Relaxed surfaces of Al2Ga3AsO10 (Pmn21)

Miller indices refer to the conventional cell with roughly a = 5.8 Å, b = 8.2 Å, c = 8.1 Å. A slab's termination, or an adsorbate's site, needn't be the most stable one. Unless it was free, the lattice is the bulk crystal's, which may come from another functional.

A (120) slab (16 Al, 8 As, 24 Ga and 80 O atoms), relaxed in r2SCAN+rVV10 with the first 58 atoms held:
128
Lattice="8.3235 0 0 0 14.024 0 0 0 28.8313" pbc="T T F"
Al 0.263 2.435 11.243
O 0.725 7.83 11.356
Ga 6.226 4.637 11.783
O 6.295 13.504 11.835
O 1.889 2.995 11.929
O 6.051 6.469 11.885
O 2.133 10.062 11.922
As 2.037 11.728 11.892
Al 4.425 6.954 12.626
Ga 5.118 12.243 12.595
O 3.649 5.29 12.676
O 7.395 8.784 12.659
O 0.626 12.301 12.674
O 7.811 1.885 12.813
O 4.787 8.898 12.815
O 3.233 12.415 12.83
Al 0.263 0.221 12.863
Ga 0.956 8.956 12.894
O 1.889 0.706 13.604
O 6.051 4.18 13.56
As 6.198 9.471 13.597
O 6.295 11.138 13.568
Ga 2.064 2.538 13.706
O 2.133 7.695 13.654
O 4.887 13.369 14.133
Al 4.425 4.74 14.247
Ga 7.251 2.952 14.272
O 4.752 6.57 14.424
O 0.59 10.063 14.407
O 7.783 13.53 14.354
O 3.621 3.103 14.478
Al 0.263 11.893 14.585
Ga 3.089 13.681 14.56
O 0.725 3.264 14.698
Ga 6.226 0.071 15.125
O 6.051 1.903 15.227
As 2.037 7.163 15.234
O 6.295 8.939 15.177
O 2.133 5.496 15.264
O 1.889 12.453 15.271
Ga 5.118 7.677 15.937
O 3.649 0.725 16.018
Al 4.425 2.388 15.968
O 7.395 4.218 16.001
O 0.626 7.735 16.016
O 4.787 4.333 16.157
Ga 0.956 4.39 16.236
O 3.233 7.849 16.172
Al 0.263 9.68 16.205
O 7.811 11.343 16.155
As 6.198 4.905 16.939
O 6.295 6.572 16.91
O 1.889 10.164 16.946
O 6.051 13.639 16.902
O 2.133 3.129 16.996
Ga 2.064 11.997 17.048
O 4.887 8.803 17.475
Al 4.425 0.174 17.589
O 4.741 8.129 7.29
O 7.686 8.181 7.443
O 0.525 5.139 7.764
Al 0.214 6.832 8.011
Ga 6.22 8.985 8.036
O 3.618 2.663 8.186
Ga 3.323 8.559 8.162
O 5.911 10.755 8.161
O 1.668 0.456 8.301
O 1.858 7.605 8.591
As 2.347 1.848 8.97
Al 4.81 11.265 9.339
Al 0.386 4.709 9.441
O 3.595 9.877 9.42
O 7.543 12.941 9.358
O 4.852 13.073 9.442
O 1.004 2.806 9.461
O 7.863 6.343 9.642
Ga 4.791 2.339 9.697
Ga 0.904 13.537 9.695
O 6.32 1.362 9.809
O 6.012 8.664 10.074
As 6.25 13.699 10.126
O 3.291 1.382 10.326
O 1.957 5.249 10.261
O 2.049 12.233 10.289
Ga 2.024 7.089 10.373
O 4.797 3.829 10.756
O 7.669 3.932 10.849
Ga 7.23 7.552 10.874
Al 4.498 9.224 10.912
O 0.554 0.628 11.101
O 3.611 7.631 11.134
O 4.915 11.012 11.148
Ga 3.045 4.27 11.314
Ga 7.207 12.363 17.517
O 4.716 1.981 17.73
O 0.753 5.621 17.683
O 7.773 9.002 17.697
Al 0.336 7.409 17.92
Ga 3.069 9.081 17.957
O 3.507 12.701 17.982
O 0.635 12.804 18.075
O 7.452 1.227 18.505
O 6.21 4.401 18.542
Ga 6.186 9.544 18.458
O 6.119 11.384 18.571
As 2.089 2.935 18.705
O 1.851 7.969 18.757
O 2.158 1.248 19.022
Ga 0.629 0.27 19.134
Ga 5.065 3.096 19.137
O 3.701 10.29 19.189
O 0.69 3.561 19.389
O 7.757 6.756 19.411
Al 4.548 11.925 19.39
O 5.166 13.827 19.37
O 3.381 3.692 19.473
Al 0.648 5.368 19.492
As 6.509 0.762 19.861
O 6.019 9.028 20.241
O 5.829 2.153 20.53
O 7.78 13.97 20.645
O 1.75 5.879 20.671
Ga 7.485 8.075 20.67
Ga 2.058 7.649 20.796
Al 4.375 9.802 20.82
O 4.686 11.495 21.067
O 3.524 8.452 21.388
O 0.579 8.504 21.541
